Relaxed surfaces of C3Ti5V (C2/m)

Miller indices refer to the conventional cell with roughly a = 10.5 Å, b = 6.0 Å, c = 14.8 Å, beta = 90.1°. A slab's termination, or an adsorbate's site, needn't be the most stable one. Unless it was free, the lattice is the bulk crystal's, which may come from another functional.

A (110) slab (24 C, 40 Ti and 8 V atoms, net moment 12.4 μB), relaxed in r2SCAN with the first 30 atoms held:
72
Lattice="6.0367 0 0 -0.0615 14.7471 0 0 0 26.8793" pbc="T T F"
Ti 1.594 3.625 11.745
Ti 4.471 3.642 11.722
C 1.509 7.355 11.705
C 4.528 7.355 11.705
Ti 1.425 11.085 11.666
Ti 4.585 11.068 11.688
Ti 0.02 8.55 12.546
Ti 6.014 1.222 12.601
Ti 3.032 1.253 12.566
C 3.03 4.917 12.574
Ti 3.01 8.528 12.57
C -0.006 12.291 12.606
V 4.369 6.194 13.346
C 4.522 2.431 13.425
Ti 1.535 6.153 13.411
C 1.505 2.413 13.45
Ti 1.494 13.481 13.503
V 4.698 13.434 13.553
Ti 3.023 3.636 14.242
Ti 6.014 3.613 14.285
C 3.029 7.349 14.313
Ti 0.044 11.084 14.341
C -0.02 14.722 14.313
Ti 3.035 11.061 14.385
Ti 4.564 1.216 15.124
V 1.36 1.263 15.074
Ti 4.522 8.544 15.216
C 1.535 12.266 15.202
C 4.553 12.285 15.177
V 1.689 8.503 15.281
Ti 3.017 1.307 7.499
C 2.923 12.404 7.526
Ti 6.018 1.229 7.636
C 1.501 2.546 8.161
C 4.507 2.557 8.159
Ti 4.441 13.491 8.244
V 1.68 13.486 8.352
C 3.079 0.002 9.11
Ti 3.005 3.61 9.109
Ti 6.02 3.575 9.123
Ti 3.012 11.141 9.068
Ti 0.009 11.1 9.193
Ti 1.534 1.242 9.93
V 4.431 1.3 9.872
C 4.53 12.275 9.946
Ti 1.4 8.528 10
C 1.519 12.304 9.952
V 4.604 8.578 10.132
C 3.037 2.416 10.817
C 0.003 9.807 10.82
Ti -0.017 13.479 10.83
Ti 3.052 13.502 10.845
Ti 3.016 6.15 10.903
Ti -0.003 6.174 10.856
Ti -0.004 6.075 15.987
Ti 3.071 6.12 16.048
Ti 0.024 13.473 15.987
Ti 3.022 13.455 16.017
C 0.034 2.303 16.106
C 3.032 9.771 16.078
Ti 1.48 3.623 16.793
Ti 4.662 3.616 16.845
C 1.529 7.322 16.875
C 4.563 7.313 16.943
Ti 1.558 11.015 16.865
Ti 4.462 11.056 16.857
Ti 3.05 8.492 17.708
C 0.067 4.757 17.786
Ti 0.035 8.412 17.835
V 1.391 6.082 18.389
Ti 4.68 6.025 18.565
C 0.147 7.085 19.321

A (110) slab (24 C, 40 Ti and 8 V atoms, net moment 14.6 μB), relaxed in r2SCAN with the first 30 atoms held:
72
Lattice="6.0367 0 0 -0.0615 14.7471 0 0 0 26.8118" pbc="T T F"
C 1.483 2.444 11.65
V 1.33 6.206 11.57
Ti 4.533 6.166 11.635
C 4.502 2.425 11.675
Ti 4.492 13.494 11.727
V 1.659 13.447 11.777
Ti 2.975 3.625 12.51
Ti 6.02 3.648 12.467
C -0.01 7.361 12.538
C 2.978 14.735 12.538
Ti -0.004 11.074 12.609
Ti 3.041 11.097 12.566
Ti 1.525 1.228 13.349
V 4.358 1.275 13.299
Ti 1.483 8.556 13.441
C 1.514 12.297 13.401
C 4.533 12.279 13.426
V 4.687 8.516 13.506
C 3.025 2.419 14.246
Ti 3.042 13.488 14.25
Ti 0.009 6.181 14.281
Ti 2.998 6.159 14.306
C -0.012 9.793 14.278
Ti -0.013 13.457 14.285
C 1.509 7.355 15.146
C 4.528 7.355 15.146
Ti 1.425 11.085 15.106
Ti 4.585 11.068 15.129
Ti 1.594 3.625 15.186
Ti 4.471 3.642 15.163
Ti 2.987 11.169 7.484
Ti -0.024 11.084 7.595
Ti 4.371 8.568 8.22
C 1.486 12.403 8.159
C 4.507 12.405 8.154
V 1.556 8.603 8.374
Ti 2.974 6.217 9.071
Ti 5.995 6.17 9.125
C 2.984 9.833 9.075
Ti -0.008 13.445 9.126
Ti 2.998 13.458 9.112
C 1.471 7.35 9.933
C 4.482 7.364 9.904
Ti 1.52 11.102 9.93
Ti 4.439 11.101 9.909
Ti 4.592 3.619 9.985
Ti 1.445 3.654 9.969
C -0.016 4.911 10.781
Ti 5.992 8.546 10.782
Ti 2.995 8.563 10.781
C 2.995 12.299 10.844
Ti -0.003 1.193 10.887
Ti 2.996 1.228 10.862
Ti 0.008 8.538 15.935
Ti 3.013 1.217 16.009
Ti 5.991 1.162 15.96
C 3.027 4.894 16.041
Ti 3.023 8.488 16.074
C -0.003 12.208 16.109
V 4.674 13.568 16.672
V 4.375 6.178 16.756
Ti 1.43 13.495 16.832
C 1.481 2.405 16.874
C 4.517 2.413 16.883
Ti 1.594 6.15 16.874
C 3.12 7.216 17.612
Ti 3.014 3.586 17.655
Ti 6.019 3.515 17.788
C -0.044 14.607 17.764
V 1.321 1.181 18.396
Ti 4.605 1.118 18.507
C 0.058 2.195 19.279

A (023) slab (48 C, 80 Ti and 16 V atoms, net moment 21.9 μB), relaxed in r2SCAN with the first 51 atoms held:
144
Lattice="10.4678 0 0 5.163 17.289 0 0 0 25.6419" pbc="T T F"
Ti 9.559 4.975 11.189
Ti 11.307 10.76 11.187
Ti 12.942 16.513 11.179
Ti 3.468 2.147 11.264
V 8.496 2.162 11.274
Ti 4.325 4.937 11.25
Ti 5.237 7.906 11.262
Ti 10.335 7.901 11.259
Ti 6.073 10.708 11.271
Ti 6.884 13.665 11.26
V 11.918 13.679 11.268
Ti 7.708 16.46 11.266
C 5.198 3.149 11.878
C 6.957 8.916 11.88
C 8.603 14.672 11.875
Ti 6.072 1.362 12.505
V 1.901 4.136 12.482
Ti 6.929 4.152 12.491
Ti 7.852 7.128 12.489
V 3.642 9.909 12.487
Ti 8.676 9.922 12.496
Ti 9.487 12.879 12.484
Ti 5.225 15.687 12.496
Ti 10.323 15.682 12.493
Ti 0.838 1.324 12.566
Ti 2.618 7.075 12.576
Ti 4.253 12.828 12.568
C 3.444 5.227 13.149
C 11.233 13.882 13.131
C 2.581 2.364 13.16
C 7.815 2.364 13.16
C 9.561 8.135 13.19
C 4.327 8.157 13.154
C 5.163 11.009 13.16
C 5.999 13.86 13.167
C 6.882 16.79 13.172
Ti 7.708 14.943 13.745
V 3.262 0.592 13.839
Ti 8.702 0.577 13.83
Ti 4.325 3.405 13.755
Ti 9.559 3.367 13.816
Ti 5.101 6.331 13.824
Ti 10.471 6.336 13.827
Ti 11.307 9.138 13.837
Ti 6.073 9.189 13.753
V 6.684 12.109 13.833
Ti 12.118 12.095 13.825
Ti 12.942 14.889 13.832
C 10.432 1.579 14.443
C 12.191 7.346 14.445
C 13.837 13.102 14.441
Ti 10.605 1.531 7.544
Ti 11.456 4.417 7.522
Ti 13.211 10.175 7.513
Ti 14.889 15.937 7.509
V 14.084 13.064 7.669
V 12.321 7.274 7.754
C 1.863 2.609 7.991
C 2.715 5.437 8.025
C 3.563 8.334 7.993
C 4.457 11.249 7.965
C 5.321 14.131 7.996
C 6.145 16.974 7.982
C 9.538 11.278 8.208
Ti 7.832 0.749 8.715
Ti 2.576 0.801 8.714
Ti 8.714 3.701 8.714
Ti 4.332 6.534 8.73
Ti 9.518 6.467 8.709
Ti 10.417 9.528 8.674
Ti 6.093 12.331 8.652
Ti 11.237 12.268 8.684
Ti 12.163 15.215 8.721
V 3.277 3.712 8.826
Ti 5.122 9.456 8.751
V 6.712 15.276 8.802
C 10.425 4.706 9.301
C 12.172 10.498 9.266
C 13.852 16.252 9.289
Ti 10.421 0.001 9.93
Ti 11.296 2.882 9.94
Ti 12.165 5.726 9.947
Ti 2.612 8.689 9.938
Ti 3.448 11.527 9.923
V 8.834 11.492 9.889
Ti 14.732 14.434 9.923
Ti 6.056 2.893 10.002
Ti 7.84 8.637 10.029
Ti 9.475 14.414 10.004
Ti 10.424 17.272 9.985
V 7.002 5.732 10.097
C 6.937 1.076 10.573
C 2.552 3.929 10.645
C 7.801 3.921 10.565
C 8.669 6.805 10.562
C 4.321 9.719 10.636
C 9.541 9.731 10.557
C 10.376 12.589 10.564
C 11.216 15.437 10.57
C 5.986 15.463 10.605
V 7.089 2.598 15.03
Ti 9.435 11.278 15.049
Ti 11.17 17.062 15.04
Ti 1.719 2.568 15.06
Ti 7.797 5.516 15.083
Ti 2.654 5.559 15.064
Ti 3.481 8.328 15.063
V 8.825 8.334 15.053
Ti 4.298 11.305 15.053
Ti 5.127 14.08 15.061
Ti 10.424 14.128 15.063
Ti 6.046 17.084 15.065
C 7.776 0.821 15.701
C 8.662 3.667 15.691
C 9.549 6.575 15.699
C 10.368 9.439 15.71
C 11.222 12.298 15.728
C 12.099 15.225 15.728
C 2.529 0.822 15.804
C 4.283 6.576 15.839
C 5.94 12.319 15.804
Ti 4.346 1.772 16.17
Ti 5.271 4.781 16.229
Ti 6.098 7.516 16.229
Ti 6.946 10.532 16.174
Ti 7.729 13.257 16.224
Ti 8.666 16.346 16.221
Ti 9.486 1.863 16.284
Ti 11.235 7.628 16.286
Ti 12.902 13.387 16.277
Ti 10.247 4.773 16.41
V 11.858 10.544 16.4
V 13.596 16.361 16.381
C 5.101 0.068 17.05
C 6.853 5.795 17.083
C 8.514 11.537 17.053
Ti 6.86 1.025 17.537
Ti 7.765 4.028 17.51
Ti 8.595 6.758 17.516
Ti 9.467 9.771 17.541
Ti 10.282 12.487 17.559
Ti 11.22 15.593 17.556
C 11.108 10.763 18.08
C 12.858 16.586 18.066

A (313) slab (48 C, 80 Ti and 16 V atoms, net moment 22.8 μB), relaxed in r2SCAN with the first 56 atoms held:
144
Lattice="10.432 0 0 5.1447 17.3373 0 0 0 25.6433" pbc="T T F"
C 4.293 9.236 10.63
C 9.484 9.252 10.621
Ti 2.558 2.395 11.158
Ti 1.667 5.261 11.196
Ti 6.919 5.254 11.244
Ti 11.186 8.203 11.228
Ti 9.449 13.988 11.204
Ti 8.572 16.82 11.231
Ti 7.751 2.484 11.269
Ti 5.119 11.063 11.3
Ti 10.292 11.068 11.265
V 14.599 14.12 11.341
Ti 13.813 16.817 11.267
V 5.919 8.341 11.362
C 8.682 4.266 11.854
C 6.858 10.018 11.896
C 5.127 15.811 11.875
V 0.941 0.164 12.409
Ti 10.421 3.221 12.45
V 9.621 5.943 12.388
Ti 6.092 0.296 12.545
Ti 5.248 3.216 12.485
Ti 4.355 6.081 12.521
Ti 8.622 9.03 12.506
Ti 7.79 11.8 12.481
Ti 6.872 14.804 12.482
Ti 12.113 14.801 12.519
Ti 3.441 9.023 12.554
Ti 12.982 11.889 12.592
C 6.057 5.032 13.129
C 11.248 5.048 13.12
C 13.825 13.734 13.149
C 6.92 2.137 13.169
C 5.156 7.935 13.159
C 4.256 10.839 13.188
C 9.497 10.823 13.198
C 7.729 16.604 13.159
C 12.945 16.604 13.159
Ti 7.762 3.982 13.725
Ti 3.44 1.067 13.835
Ti 8.631 1.07 13.798
Ti 2.523 4.071 13.836
Ti 6.872 6.848 13.763
Ti 12.123 6.841 13.811
Ti 5.958 9.79 13.796
Ti 5.064 12.655 13.832
Ti 14.653 15.575 13.772
V 11.123 9.928 13.929
Ti 10.323 12.65 13.867
V 9.371 15.707 13.908
C 5.186 0.06 14.442
C 3.454 5.853 14.421
C 12.062 11.605 14.463
V 6.146 1.751 14.977
Ti 5.193 4.808 15.017
V 4.393 7.53 14.956
Ti 4.429 2.942 7.488
Ti 2.647 8.732 7.536
Ti 11.364 14.508 7.511
Ti 5.268 0.01 7.649
Ti 12.205 11.622 7.599
Ti 3.471 5.801 7.703
C 6.156 1.878 7.933
C 5.255 4.776 7.948
C 12.208 16.33 7.944
C 4.351 7.662 7.996
C 3.515 10.563 7.959
C 13.086 13.462 7.952
C 9.634 7.625 8.179
Ti 7.74 0.782 8.698
Ti 2.521 0.897 8.713
Ti 1.722 3.665 8.697
Ti 6.847 3.683 8.686
Ti 10.341 9.416 8.7
Ti 5.084 9.465 8.732
Ti 8.633 15.218 8.707
Ti 13.801 15.247 8.703
Ti 5.884 6.554 8.818
V 11.142 6.76 8.802
Ti 4.214 12.368 8.755
V 9.568 12.477 8.845
C 3.456 2.663 9.285
C 12.08 8.444 9.319
C 10.372 14.272 9.317
V 4.392 4.374 9.85
Ti 5.215 1.617 9.894
Ti 8.661 7.429 9.921
Ti 13.014 10.241 9.927
Ti 12.122 13.201 9.924
V 11.348 15.964 9.858
Ti 10.422 1.61 9.989
Ti 9.555 4.516 9.991
Ti 3.417 7.439 9.957
Ti 6.874 13.188 10.024
Ti 6.027 16.056 10.008
Ti 7.769 10.314 10.054
C 11.256 3.439 10.535
C 1.7 0.553 10.582
C 6.031 3.453 10.573
C 10.363 6.355 10.58
C 8.597 12.142 10.576
C 7.732 15.005 10.561
C 12.961 15.016 10.607
Ti 0.802 1.856 15.028
Ti 9.489 7.637 15.014
Ti 10.408 4.802 15.056
Ti 3.431 10.636 15.097
Ti 8.624 10.592 15.107
Ti 13.016 13.39 15.061
Ti 7.713 13.457 15.119
Ti 6.866 16.378 15.101
Ti 12.096 16.41 15.072
C 2.569 0.87 15.749
C 1.681 3.726 15.709
C 11.243 6.625 15.716
C 10.37 9.503 15.698
C 8.603 15.309 15.704
C 7.708 0.859 15.805
C 5.936 6.629 15.779
C 4.228 12.413 15.841
C 9.463 12.417 15.76
Ti 6.886 8.431 16.246
V 6.027 11.566 16.16
V 14.652 17.325 16.154
Ti 8.621 2.639 16.28
Ti 2.499 5.574 16.257
Ti 7.715 5.699 16.274
Ti 11.149 11.346 16.316
Ti 5.138 14.206 16.316
Ti 9.397 17.137 16.303
Ti 3.316 2.669 16.449
Ti 12.015 8.422 16.41
Ti 10.209 14.212 16.437
C 10.264 1.64 17.02
C 8.536 7.433 17.024
C 6.754 13.182 17.106
V 11.222 3.316 17.405
V 9.527 9.088 17.415
Ti 10.277 6.444 17.544
Ti 8.453 12.099 17.51
Ti 7.697 14.943 17.497
Ti 1.579 0.691 17.562
C 2.258 2.467 18.135
C 10.99 8.206 18.116

A (023) slab (48 C, 80 Ti and 16 V atoms, net moment 22.2 μB), relaxed in r2SCAN with the first 51 atoms held:
144
Lattice="10.4678 0 0 5.163 17.289 0 0 0 25.6121" pbc="T T F"
Ti 9.559 4.975 11.189
Ti 11.307 10.76 11.187
Ti 12.942 16.513 11.179
Ti 3.468 2.147 11.264
V 8.496 2.162 11.274
Ti 4.325 4.937 11.25
Ti 5.237 7.906 11.262
Ti 10.335 7.901 11.259
Ti 6.073 10.708 11.271
Ti 6.884 13.665 11.26
V 11.918 13.679 11.268
Ti 7.708 16.46 11.266
C 5.198 3.149 11.878
C 6.957 8.916 11.88
C 8.603 14.672 11.875
Ti 6.072 1.362 12.505
V 1.901 4.136 12.482
Ti 6.929 4.152 12.491
Ti 7.852 7.128 12.489
V 3.642 9.909 12.487
Ti 8.676 9.922 12.496
Ti 9.487 12.879 12.484
Ti 5.225 15.687 12.496
Ti 10.323 15.682 12.493
Ti 0.838 1.324 12.566
Ti 2.618 7.075 12.576
Ti 4.253 12.828 12.568
C 3.444 5.227 13.149
C 11.233 13.882 13.131
C 2.581 2.364 13.16
C 7.815 2.364 13.16
C 9.561 8.135 13.19
C 4.327 8.157 13.154
C 5.163 11.009 13.16
C 5.999 13.86 13.167
C 6.882 16.79 13.172
Ti 7.708 14.943 13.745
V 3.262 0.592 13.839
Ti 8.702 0.577 13.83
Ti 4.325 3.405 13.755
Ti 9.559 3.367 13.816
Ti 5.101 6.331 13.824
Ti 10.471 6.336 13.827
Ti 11.307 9.138 13.837
Ti 6.073 9.189 13.753
V 6.684 12.109 13.833
Ti 12.118 12.095 13.825
Ti 12.942 14.889 13.832
C 10.432 1.579 14.443
C 12.191 7.346 14.445
C 13.837 13.102 14.441
Ti 11.46 4.416 7.516
Ti 13.217 10.176 7.515
Ti 14.885 15.93 7.511
Ti 10.586 1.527 7.558
V 12.344 7.27 7.749
V 14.087 13.063 7.67
C 1.841 2.604 8
C 2.724 5.432 8.024
C 3.584 8.325 7.985
C 4.461 11.252 7.967
C 5.322 14.129 7.995
C 6.136 16.972 7.987
C 7.762 5.52 8.223
C 9.538 11.281 8.207
Ti 6.099 12.333 8.649
Ti 7.828 0.737 8.722
Ti 2.562 0.801 8.724
Ti 8.647 3.761 8.667
Ti 4.36 6.516 8.673
Ti 9.473 6.49 8.677
Ti 10.423 9.533 8.677
Ti 11.241 12.268 8.685
Ti 12.16 15.21 8.722
V 3.252 3.701 8.841
Ti 5.12 9.468 8.76
V 6.712 15.273 8.804
C 10.402 4.72 9.264
C 12.175 10.497 9.269
C 13.85 16.241 9.292
Ti 11.263 2.896 9.942
V 7.087 5.713 9.918
Ti 12.155 5.74 9.938
Ti 2.615 8.68 9.93
Ti 3.448 11.528 9.928
V 8.836 11.493 9.889
Ti 14.731 14.425 9.925
Ti 15.576 17.279 9.935
Ti 6.047 2.89 10.005
Ti 7.841 8.65 10.039
Ti 9.473 14.412 10.003
Ti 10.424 17.272 9.984
C 6.937 1.079 10.575
C 2.539 3.934 10.647
C 7.793 3.932 10.564
C 8.658 6.805 10.563
C 4.319 9.716 10.638
C 9.544 9.733 10.56
C 10.377 12.588 10.564
C 11.214 15.435 10.57
C 5.985 15.459 10.606
V 7.093 2.606 15.021
Ti 9.434 11.275 15.048
Ti 1.717 2.569 15.058
Ti 7.796 5.513 15.091
Ti 2.653 5.559 15.066
Ti 3.481 8.328 15.065
V 8.824 8.335 15.051
Ti 4.297 11.306 15.053
Ti 5.127 14.08 15.062
Ti 10.416 14.122 15.057
Ti 6.046 17.083 15.065
Ti 11.19 17.061 15.056
C 7.771 0.843 15.685
C 8.664 3.672 15.694
C 9.548 6.573 15.7
C 10.368 9.438 15.713
C 11.216 12.295 15.728
C 12.084 15.211 15.706
C 2.525 0.82 15.81
C 4.281 6.575 15.841
C 5.942 12.322 15.803
Ti 4.338 1.776 16.174
Ti 5.265 4.777 16.228
Ti 6.097 7.511 16.231
Ti 6.948 10.534 16.172
Ti 7.727 13.263 16.227
Ti 8.663 16.349 16.231
Ti 9.485 1.865 16.281
Ti 11.234 7.627 16.285
Ti 12.891 13.386 16.279
V 13.618 16.36 16.303
Ti 10.246 4.772 16.413
V 11.855 10.543 16.402
C 5.106 0.072 17.06
C 6.849 5.787 17.087
C 8.516 11.544 17.053
Ti 6.843 1.048 17.491
Ti 7.749 4.009 17.511
Ti 8.591 6.756 17.516
Ti 9.465 9.776 17.543
Ti 11.231 15.599 17.501
Ti 10.283 12.496 17.557
C 11.103 10.769 18.083
